Relaxed structures: Pm-3m RbCaF3(100) on I4/mmm Rb2CaH4(001)

5 cells of RbCaF3(100) on 5 of Rb2CaH4(001), with [01-2] along [2-10]; the film is strained by +0.5% and +0.5% in the plane and +0.1% along its normal. The learned potential PET-MAD placed the film on the substrate, for up to three pairs of terminations. DFT then relaxed up to 6 Å on each side of the interface, with the rest of the substrate held and the rest of the film rigid, and the same atoms of each slab alone.

The interface (40 Ca, 75 F, 60 H and 55 Rb atoms), relaxed in r2SCAN+rVV10:
230
Lattice="4.459 8.918 0 -8.918 4.459 0 0 0 56" pbc="T T F"
H -4.459 4.451 7.215
H 0 4.451 7.215
H -4.459 8.91 7.215
H 0 8.91 7.215
H -4.459 13.369 7.215
Rb -2.229 2.224 7.312
Rb -6.689 6.684 7.312
Rb -2.229 6.683 7.312
Rb 2.23 6.684 7.312
Rb -2.23 11.142 7.312
Ca -0.001 0.001 9.508
H -4.456 2.231 9.528
H 0.003 2.231 9.528
H -6.691 4.461 9.525
Ca -4.46 4.46 9.508
H -2.232 4.461 9.525
Ca -0.001 4.46 9.508
H 2.227 4.461 9.525
H -4.456 6.69 9.528
H 0.003 6.69 9.528
Ca -4.46 8.919 9.508
H -2.232 8.92 9.525
Ca -0.001 8.919 9.508
H 2.227 8.92 9.525
H -4.456 11.149 9.528
Rb -2.229 2.229 11.681
Rb -6.688 6.688 11.681
Rb -2.23 6.688 11.681
Rb 2.229 6.689 11.681
Rb -2.23 11.148 11.681
H 0 0 11.805
H -4.459 4.459 11.805
H 0 4.459 11.805
H -4.459 8.918 11.805
H 0 8.918 11.805
H -2.229 2.229 14.558
H -6.688 6.688 14.558
H -2.23 6.688 14.558
H 2.229 6.689 14.558
H -2.23 11.148 14.558
Rb 0 0 14.681
Rb -4.459 4.459 14.681
Rb 0 4.459 14.681
Rb -4.459 8.918 14.681
Rb 0 8.918 14.681
H -4.459 2.23 16.859
Ca -2.229 2.229 16.859
H 0 2.229 16.859
H -6.688 4.459 16.859
H -2.229 4.459 16.859
H 2.229 4.459 16.859
Ca -6.688 6.688 16.859
H -4.459 6.688 16.859
Ca -2.23 6.688 16.859
H 0 6.688 16.859
Ca 2.229 6.689 16.859
H -2.229 8.918 16.859
H 2.229 8.918 16.859
H -4.459 11.148 16.859
Ca -2.23 11.148 16.859
Rb 0 0 19.038
Rb -4.459 4.459 19.038
Rb 0 4.459 19.038
Rb -4.459 8.918 19.038
Rb 0 8.918 19.038
H -2.229 2.229 19.161
H -6.688 6.688 19.161
H -2.23 6.688 19.161
H 2.229 6.689 19.161
H -2.23 11.148 19.161
H 0 0 21.914
H -4.459 4.459 21.914
H 0 4.459 21.914
H -4.459 8.918 21.914
H 0 8.918 21.914
Rb -2.229 2.229 22.037
Rb -6.688 6.688 22.037
Rb -2.23 6.688 22.037
Rb 2.229 6.689 22.037
Rb -2.23 11.148 22.037
H -0.175 2.346 24.004
H -2.344 4.288 23.986
H 2.347 9.093 23.985
H 0.174 11.032 23.976
Ca 0.049 0.199 24.137
Ca -4.503 4.254 24.129
H -6.686 4.456 24.146
Ca -0.202 4.512 24.134
H -0.015 6.694 24.136
Ca 0.203 8.873 24.134
Ca -4.458 8.915 24.24
H 2.142 4.413 24.314
H -4.411 6.599 24.308
H -2.142 8.971 24.315
H -4.5 11.232 24.308
Rb -2.217 2.22 26.395
H 0.593 1.226 26.581
H -5.024 3.19 26.578
H -1.244 5.03 26.575
H 1.257 8.328 26.579
H -4.452 8.896 26.596
Rb 1.546 5.18 26.938
Rb -5.221 5.979 26.912
Rb -1.535 8.101 26.9
Rb -3.658 11.807 26.906
F -3.205 7.01 28.82
F -6.316 7.645 28.827
F -2.56 10.131 28.815
F -5.686 10.771 28.818
Ca 0.837 1.722 28.864
Ca -5.26 2.68 28.863
F -6.669 4.433 28.944
Ca -1.735 5.255 28.863
F 0.015 6.664 28.942
Ca 1.767 8.074 28.86
Ca -4.44 8.894 28.886
F -0.406 3.52 29.087
F -3.514 3.99 29.109
F 3.553 9.329 29.115
F 0.454 9.814 29.123
Rb -2.209 2.204 31.094
Rb 1.314 4.889 31.114
F -1.733 5.41 31.077
Rb -4.896 5.728 31.111
F -7.924 6.191 31.078
F 1.772 7.905 31.077
Rb -1.276 8.44 31.112
F -4.439 8.896 31.067
F -0.967 11.601 31.078
Rb -3.99 12.053 31.113
F -0.428 3.542 33.284
F -3.55 3.988 33.284
F -6.671 4.434 33.284
Ca -1.766 5.325 33.284
Ca -8.009 6.217 33.284
F 0.018 6.663 33.284
F -3.104 7.109 33.284
F -6.225 7.555 33.284
Ca 1.801 8.001 33.284
Ca -4.441 8.892 33.284
F 3.585 9.338 33.284
F 0.464 9.784 33.284
F -2.658 10.23 33.284
F -5.779 10.676 33.284
Ca -0.874 11.568 33.284
Rb -2.212 2.204 35.505
Rb 1.355 4.879 35.505
F -1.766 5.325 35.505
Rb -4.887 5.771 35.505
F -8.009 6.217 35.505
F 1.801 8.001 35.505
Rb -1.32 8.447 35.505
F -4.441 8.892 35.505
F -0.874 11.568 35.505
Rb -3.995 12.014 35.505
F -0.428 3.542 37.725
F -3.55 3.988 37.725
F -6.671 4.434 37.725
Ca -1.766 5.325 37.725
Ca -8.009 6.217 37.725
F 0.018 6.663 37.725
F -3.104 7.109 37.725
F -6.225 7.555 37.725
Ca 1.801 8.001 37.725
Ca -4.441 8.892 37.725
F 3.585 9.338 37.725
F 0.464 9.784 37.725
F -2.658 10.23 37.725
F -5.779 10.676 37.725
Ca -0.874 11.568 37.725
Rb -2.212 2.204 39.945
Rb 1.355 4.879 39.945
F -1.766 5.325 39.945
Rb -4.887 5.771 39.945
F -8.009 6.217 39.945
F 1.801 8.001 39.945
Rb -1.32 8.447 39.945
F -4.441 8.892 39.945
F -0.874 11.568 39.945
Rb -3.995 12.014 39.945
F -0.428 3.542 42.166
F -3.55 3.988 42.166
F -6.671 4.434 42.166
Ca -1.766 5.325 42.166
Ca -8.009 6.217 42.166
F 0.018 6.663 42.166
F -3.104 7.109 42.166
F -6.225 7.555 42.166
Ca 1.801 8.001 42.166
Ca -4.441 8.892 42.166
F 3.585 9.338 42.166
F 0.464 9.784 42.166
F -2.658 10.23 42.166
F -5.779 10.676 42.166
Ca -0.874 11.568 42.166
Rb -2.214 2.2 44.345
Rb 1.353 4.876 44.345
Rb -4.89 5.767 44.345
Rb -1.322 8.443 44.345
Rb -3.998 12.01 44.345
F -1.759 5.329 44.377
F -8.002 6.221 44.377
F 1.808 8.004 44.377
F -4.435 8.896 44.377
F -0.868 11.572 44.377
F -0.431 3.539 46.568
F -3.547 3.986 46.569
F -6.674 4.431 46.568
Ca -1.767 5.324 46.606
Ca -8.01 6.215 46.606
F 0.02 6.662 46.569
F -3.107 7.106 46.568
F -6.223 7.553 46.569
Ca 1.8 7.999 46.606
Ca -4.442 8.891 46.606
F 3.587 9.337 46.569
F 0.46 9.782 46.568
F -2.656 10.229 46.569
F -5.782 10.674 46.568
Ca -0.875 11.566 46.606
Rb -2.206 2.204 48.575
Rb 1.361 4.88 48.575
Rb -4.881 5.772 48.575
Rb -1.314 8.447 48.575
Rb -3.989 12.014 48.575
F -1.76 5.329 48.804
F -8.002 6.221 48.804
F 1.808 8.005 48.804
F -4.435 8.896 48.804
F -0.868 11.572 48.804

The strained slab of Pm-3m RbCaF3(100) alone (25 Ca, 75 F and 25 Rb atoms), relaxed in r2SCAN+rVV10:
125
Lattice="4.459 8.918 0 -8.918 4.459 0 0 0 33.6" pbc="T T F"
F -0.42 3.536 6.872
F -3.539 3.98 6.88
F -6.659 4.43 6.869
Ca -1.757 5.32 6.863
Ca -7.999 6.212 6.864
F 0.027 6.657 6.876
F -3.097 7.102 6.869
F -6.217 7.552 6.886
Ca 1.81 7.996 6.863
Ca -4.432 8.888 6.864
F 3.594 9.332 6.872
F 0.473 9.779 6.873
F -2.648 10.225 6.869
F -5.771 10.671 6.877
Ca -0.865 11.563 6.862
Rb -2.204 2.2 8.986
Rb 1.363 4.883 8.992
F -1.758 5.32 9.018
Rb -4.875 5.766 8.993
F -8.006 6.202 9.019
F 1.808 7.996 9.018
Rb -1.314 8.448 8.991
F -4.423 8.888 9.019
F -0.871 11.56 9.018
Rb -3.985 12.015 8.992
F -0.422 3.538 11.234
F -3.543 3.984 11.234
F -6.665 4.429 11.234
Ca -1.76 5.321 11.234
Ca -8.002 6.213 11.234
F 0.024 6.659 11.234
F -3.097 7.105 11.234
F -6.219 7.551 11.234
Ca 1.808 7.997 11.234
Ca -4.435 8.889 11.234
F 3.591 9.334 11.234
F 0.47 9.78 11.234
F -2.651 10.226 11.234
F -5.773 10.672 11.234
Ca -0.868 11.564 11.234
Rb -2.205 2.2 13.454
Rb 1.362 4.875 13.454
F -1.76 5.321 13.454
Rb -4.881 5.767 13.454
F -8.002 6.213 13.454
F 1.808 7.997 13.454
Rb -1.314 8.443 13.454
F -4.435 8.889 13.454
F -0.868 11.564 13.454
Rb -3.989 12.01 13.454
F -0.422 3.538 15.675
F -3.543 3.984 15.675
F -6.665 4.429 15.675
Ca -1.76 5.321 15.675
Ca -8.002 6.213 15.675
F 0.024 6.659 15.675
F -3.097 7.105 15.675
F -6.219 7.551 15.675
Ca 1.808 7.997 15.675
Ca -4.435 8.889 15.675
F 3.591 9.334 15.675
F 0.47 9.78 15.675
F -2.651 10.226 15.675
F -5.773 10.672 15.675
Ca -0.868 11.564 15.675
Rb -2.205 2.2 17.895
Rb 1.362 4.875 17.895
F -1.76 5.321 17.895
Rb -4.881 5.767 17.895
F -8.002 6.213 17.895
F 1.808 7.997 17.895
Rb -1.314 8.443 17.895
F -4.435 8.889 17.895
F -0.868 11.564 17.895
Rb -3.989 12.01 17.895
F -0.422 3.538 20.115
F -3.543 3.984 20.115
F -6.665 4.429 20.115
Ca -1.76 5.321 20.115
Ca -8.002 6.213 20.115
F 0.024 6.659 20.115
F -3.097 7.105 20.115
F -6.219 7.551 20.115
Ca 1.808 7.997 20.115
Ca -4.435 8.889 20.115
F 3.591 9.334 20.115
F 0.47 9.78 20.115
F -2.651 10.226 20.115
F -5.773 10.672 20.115
Ca -0.868 11.564 20.115
Rb -2.208 2.196 22.295
Rb 1.359 4.872 22.295
F -1.753 5.325 22.326
Rb -4.883 5.763 22.295
F -7.996 6.217 22.326
F 1.814 8 22.326
Rb -1.316 8.439 22.295
F -4.429 8.892 22.326
F -0.861 11.568 22.326
Rb -3.992 12.006 22.295
F -0.425 3.535 24.518
F -3.541 3.982 24.518
F -6.668 4.427 24.518
F 0.026 6.658 24.518
F -3.1 7.102 24.518
F -6.217 7.55 24.518
F 3.593 9.333 24.518
F 0.467 9.778 24.518
F -2.649 10.225 24.518
F -5.776 10.669 24.518
Ca -1.761 5.32 24.555
Ca -8.003 6.212 24.555
Ca 1.806 7.995 24.555
Ca -4.436 8.887 24.555
Ca -0.869 11.562 24.555
Rb -2.199 2.2 26.524
Rb 1.368 4.876 26.524
Rb -4.875 5.768 26.524
Rb -1.308 8.443 26.524
Rb -3.983 12.01 26.524
F -1.753 5.325 26.753
F -7.996 6.217 26.753
F 1.814 8.001 26.753
F -4.429 8.892 26.753
F -0.862 11.568 26.753

The interface (40 Ca, 75 F, 60 H and 55 Rb atoms), relaxed in r2SCAN+rVV10:
230
Lattice="4.459 8.918 0 -8.918 4.459 0 0 0 56" pbc="T T F"
H -4.459 4.451 7.116
H 0 4.451 7.116
H -4.459 8.91 7.116
H 0 8.91 7.116
H -4.459 13.369 7.116
Rb -2.229 2.224 7.212
Rb -6.689 6.684 7.212
Rb -2.229 6.683 7.212
Rb 2.23 6.684 7.212
Rb -2.23 11.142 7.212
Ca -0.001 0.001 9.408
H -4.456 2.231 9.428
H 0.003 2.231 9.428
H -6.691 4.461 9.426
Ca -4.46 4.46 9.408
H -2.232 4.461 9.426
Ca -0.001 4.46 9.408
H 2.227 4.461 9.426
H -4.456 6.69 9.428
H 0.003 6.69 9.428
Ca -4.46 8.919 9.408
H -2.232 8.92 9.426
Ca -0.001 8.919 9.408
H 2.227 8.92 9.426
H -4.456 11.149 9.428
Rb -2.229 2.229 11.582
Rb -6.688 6.688 11.582
Rb -2.23 6.688 11.582
Rb 2.229 6.689 11.582
Rb -2.23 11.148 11.582
H 0 0 11.706
H -4.459 4.459 11.706
H 0 4.459 11.706
H -4.459 8.918 11.706
H 0 8.918 11.706
H -2.229 2.229 14.458
H -6.688 6.688 14.458
H -2.23 6.688 14.458
H 2.229 6.689 14.458
H -2.23 11.148 14.458
Rb 0 0 14.582
Rb -4.459 4.459 14.582
Rb 0 4.459 14.582
Rb -4.459 8.918 14.582
Rb 0 8.918 14.582
H -4.459 2.23 16.76
Ca -2.229 2.229 16.76
H 0 2.229 16.76
H -6.688 4.459 16.76
H -2.229 4.459 16.76
H 2.229 4.459 16.76
Ca -6.688 6.688 16.76
H -4.459 6.688 16.76
Ca -2.23 6.688 16.76
H 0 6.688 16.76
Ca 2.229 6.689 16.76
H -2.229 8.918 16.76
H 2.229 8.918 16.76
H -4.459 11.148 16.76
Ca -2.23 11.148 16.76
Rb 0 0 18.939
Rb -4.459 4.459 18.939
Rb 0 4.459 18.939
Rb -4.459 8.918 18.939
Rb 0 8.918 18.939
H -2.229 2.229 19.062
H -6.688 6.688 19.062
H -2.23 6.688 19.062
H 2.229 6.689 19.062
H -2.23 11.148 19.062
H 0 0 21.815
H -4.459 4.459 21.815
H 0 4.459 21.815
H -4.459 8.918 21.815
H 0 8.918 21.815
Rb -2.229 2.229 21.938
Rb -6.688 6.688 21.938
Rb -2.23 6.688 21.938
Rb 2.229 6.689 21.938
Rb -2.23 11.148 21.938
H -4.461 2.248 24.033
H -6.705 4.456 24.033
H -2.211 8.923 24.029
H -4.452 11.131 24.032
Ca -4.504 4.449 24.121
Ca 0.001 4.461 24.08
H -4.459 6.69 24.12
Ca -4.411 8.931 24.122
H 2.23 8.92 24.12
Ca -0.011 8.965 24.123
Ca -4.447 13.332 24.12
H 0.043 2.22 24.174
H -2.24 4.419 24.172
H 2.242 4.502 24.175
H -0.039 6.701 24.175
Rb -2.224 11.154 26.245
Rb -1.918 2.149 26.316
Rb -2.316 6.38 26.321
Rb 1.92 6.771 26.328
Rb -6.607 7.001 26.322
H -4.701 4.522 26.428
H -0.001 4.462 26.365
H -4.205 8.855 26.43
H 0.061 9.169 26.431
H -4.522 13.133 26.425
F -0.831 1.647 28.99
F -2.816 5.326 28.988
F 0.876 7.29 28.992
F -6.112 8.078 28.991
F -2.21 11.186 28.969
Rb 0.01 4.48 29.236
Rb -6.008 5.22 29.196
Rb -2.869 8.202 29.193
Rb 0.753 10.529 29.2
Rb -5.174 11.876 29.174
F -4.83 3.544 31.104
F -7.96 4.107 31.099
F -0.927 9.331 31.086
F -4.068 9.892 31.076
Ca -0.464 1.414 31.175
Ca -3.062 4.968 31.171
F -4.448 6.718 31.201
Ca 0.494 7.56 31.168
Ca -5.835 8.47 31.166
F 2.241 8.95 31.206
Ca -2.219 11.175 31.177
F 1.315 2.697 31.413
F -1.775 3.187 31.387
F 1.789 5.782 31.413
F -1.297 6.287 31.386
F -0.476 1.265 33.394
Rb -3.518 1.801 33.428
Rb 0.011 4.492 33.428
F -3.202 4.971 33.392
Rb -6.218 5.42 33.428
Rb 3.543 7.171 33.428
F 0.489 7.711 33.392
Rb -2.672 8.021 33.429
F -5.673 8.468 33.391
F -2.221 11.167 33.375
Ca -0.433 1.367 35.599
F 1.351 2.705 35.599
F -1.771 3.151 35.599
F -4.892 3.597 35.599
F -8.013 4.043 35.599
Ca -3.108 4.934 35.599
F 1.796 5.826 35.599
F -1.325 6.272 35.599
F -4.446 6.718 35.599
Ca 0.459 7.61 35.599
Ca -5.784 8.502 35.599
F 2.242 8.948 35.599
F -0.879 9.393 35.599
F -4 9.839 35.599
Ca -2.217 11.177 35.599
F -0.433 1.367 37.819
Rb -3.554 1.813 37.819
Rb 0.013 4.489 37.819
F -3.108 4.934 37.819
Rb -6.23 5.38 37.819
Rb 3.58 7.164 37.819
F 0.459 7.61 37.819
Rb -2.663 8.056 37.819
F -5.784 8.502 37.819
F -2.217 11.177 37.819
Ca -0.433 1.367 40.04
F 1.351 2.705 40.04
F -1.771 3.151 40.04
F -4.892 3.597 40.04
F -8.013 4.043 40.04
Ca -3.108 4.934 40.04
F 1.796 5.826 40.04
F -1.325 6.272 40.04
F -4.446 6.718 40.04
Ca 0.459 7.61 40.04
Ca -5.784 8.502 40.04
F 2.242 8.948 40.04
F -0.879 9.393 40.04
F -4 9.839 40.04
Ca -2.217 11.177 40.04
F -0.433 1.367 42.26
Rb -3.554 1.813 42.26
Rb 0.013 4.489 42.26
F -3.108 4.934 42.26
Rb -6.23 5.38 42.26
Rb 3.58 7.164 42.26
F 0.459 7.61 42.26
Rb -2.663 8.056 42.26
F -5.784 8.502 42.26
F -2.217 11.177 42.26
Ca -0.433 1.367 44.48
F 1.351 2.705 44.48
F -1.771 3.151 44.48
F -4.892 3.597 44.48
F -8.013 4.043 44.48
Ca -3.108 4.934 44.48
F 1.796 5.826 44.48
F -1.325 6.272 44.48
F -4.446 6.718 44.48
Ca 0.459 7.61 44.48
Ca -5.784 8.502 44.48
F 2.242 8.948 44.48
F -0.879 9.393 44.48
F -4 9.839 44.48
Ca -2.217 11.177 44.48
F -0.428 1.367 46.699
Rb -3.553 1.814 46.721
Rb 0.015 4.489 46.721
F -3.103 4.934 46.699
Rb -6.228 5.381 46.721
Rb 3.582 7.165 46.721
F 0.464 7.609 46.699
Rb -2.661 8.056 46.721
F -5.779 8.501 46.699
F -2.212 11.176 46.699
Ca -0.43 1.365 48.852
F 1.352 2.705 48.852
F -1.774 3.145 48.865
F -4.89 3.597 48.852
F -8.017 4.037 48.865
Ca -3.105 4.933 48.852
F 1.793 5.82 48.865
F -1.323 6.272 48.852
F -4.449 6.712 48.865
Ca 0.462 7.608 48.852
Ca -5.781 8.5 48.852
F 2.244 8.948 48.852
F -0.882 9.387 48.865
F -3.998 9.839 48.852
Ca -2.214 11.175 48.852

The strained slab of Pm-3m RbCaF3(100) alone (25 Ca, 75 F and 25 Rb atoms), relaxed in r2SCAN+rVV10:
125
Lattice="4.459 8.918 0 -8.918 4.459 0 0 0 33.6" pbc="T T F"
F -0.397 1.359 6.862
F -3.151 5.081 6.866
F 0.385 7.769 6.86
F -5.778 8.342 6.869
F -2.249 11.139 6.865
Rb 0.027 4.414 7.083
Rb -6.185 5.422 7.077
Rb -2.659 8.026 7.07
Rb 0.871 10.655 7.081
Rb -5.261 11.669 7.084
F -1.784 3.139 9.029
Ca -3.107 4.936 9.05
F 1.805 5.829 8.966
Ca 0.462 7.606 9.044
Ca -0.429 1.366 9.055
F 1.337 2.722 9.131
F -4.881 3.584 9.063
F -7.996 4.052 9.1
F -1.303 6.248 9.105
Ca -5.78 8.5 9.054
F 2.259 8.931 9.088
F -4.006 9.847 9.086
Ca -2.212 11.174 9.054
F -4.445 6.718 9.203
F -0.88 9.389 9.167
F -0.456 1.378 11.28
Rb -3.549 1.822 11.31
Rb 0.015 4.496 11.319
F -3.087 4.891 11.28
Rb -6.232 5.376 11.304
Rb 3.578 7.166 11.321
F 0.494 7.572 11.276
Rb -2.653 8.057 11.298
F -5.819 8.57 11.28
F -2.223 11.202 11.282
Ca -0.433 1.374 13.488
F 1.35 2.712 13.488
F -1.771 3.158 13.488
F -4.892 3.603 13.488
F -8.014 4.049 13.488
Ca -3.109 4.941 13.488
F 1.796 5.833 13.488
F -1.325 6.279 13.488
F -4.446 6.725 13.488
Ca 0.459 7.617 13.488
Ca -5.784 8.508 13.488
F 2.242 8.954 13.488
F -0.879 9.4 13.488
F -4 9.846 13.488
Ca -2.217 11.184 13.488
F -0.433 1.374 15.708
Rb -3.554 1.82 15.708
Rb 0.013 4.495 15.708
F -3.109 4.941 15.708
Rb -6.23 5.387 15.708
Rb 3.58 7.171 15.708
F 0.459 7.617 15.708
Rb -2.663 8.062 15.708
F -5.784 8.508 15.708
F -2.217 11.184 15.708
Ca -0.433 1.374 17.929
F 1.35 2.712 17.929
F -1.771 3.158 17.929
F -4.892 3.603 17.929
F -8.014 4.049 17.929
Ca -3.109 4.941 17.929
F 1.796 5.833 17.929
F -1.325 6.279 17.929
F -4.446 6.725 17.929
Ca 0.459 7.617 17.929
Ca -5.784 8.508 17.929
F 2.242 8.954 17.929
F -0.879 9.4 17.929
F -4 9.846 17.929
Ca -2.217 11.184 17.929
F -0.433 1.374 20.149
Rb -3.554 1.82 20.149
Rb 0.013 4.495 20.149
F -3.109 4.941 20.149
Rb -6.23 5.387 20.149
Rb 3.58 7.171 20.149
F 0.459 7.617 20.149
Rb -2.663 8.062 20.149
F -5.784 8.508 20.149
F -2.217 11.184 20.149
Ca -0.433 1.374 22.369
F 1.35 2.712 22.369
F -1.771 3.158 22.369
F -4.892 3.603 22.369
F -8.014 4.049 22.369
Ca -3.109 4.941 22.369
F 1.796 5.833 22.369
F -1.325 6.279 22.369
F -4.446 6.725 22.369
Ca 0.459 7.617 22.369
Ca -5.784 8.508 22.369
F 2.242 8.954 22.369
F -0.879 9.4 22.369
F -4 9.846 22.369
Ca -2.217 11.184 22.369
F -0.428 1.373 24.588
Rb -3.553 1.82 24.61
Rb 0.014 4.496 24.61
F -3.104 4.94 24.588
Rb -6.228 5.388 24.61
Rb 3.582 7.171 24.61
F 0.464 7.616 24.588
Rb -2.661 8.063 24.61
F -5.779 8.508 24.588
F -2.212 11.183 24.588
Ca -0.43 1.372 26.742
F 1.352 2.712 26.742
F -4.89 3.603 26.742
Ca -3.106 4.939 26.742
F -1.323 6.279 26.742
Ca 0.462 7.615 26.742
Ca -5.781 8.506 26.742
F 2.244 8.954 26.742
F -3.999 9.846 26.742
Ca -2.214 11.182 26.742
F -1.774 3.151 26.755
F -8.017 4.043 26.755
F 1.793 5.827 26.755
F -4.449 6.719 26.755
F -0.882 9.394 26.755
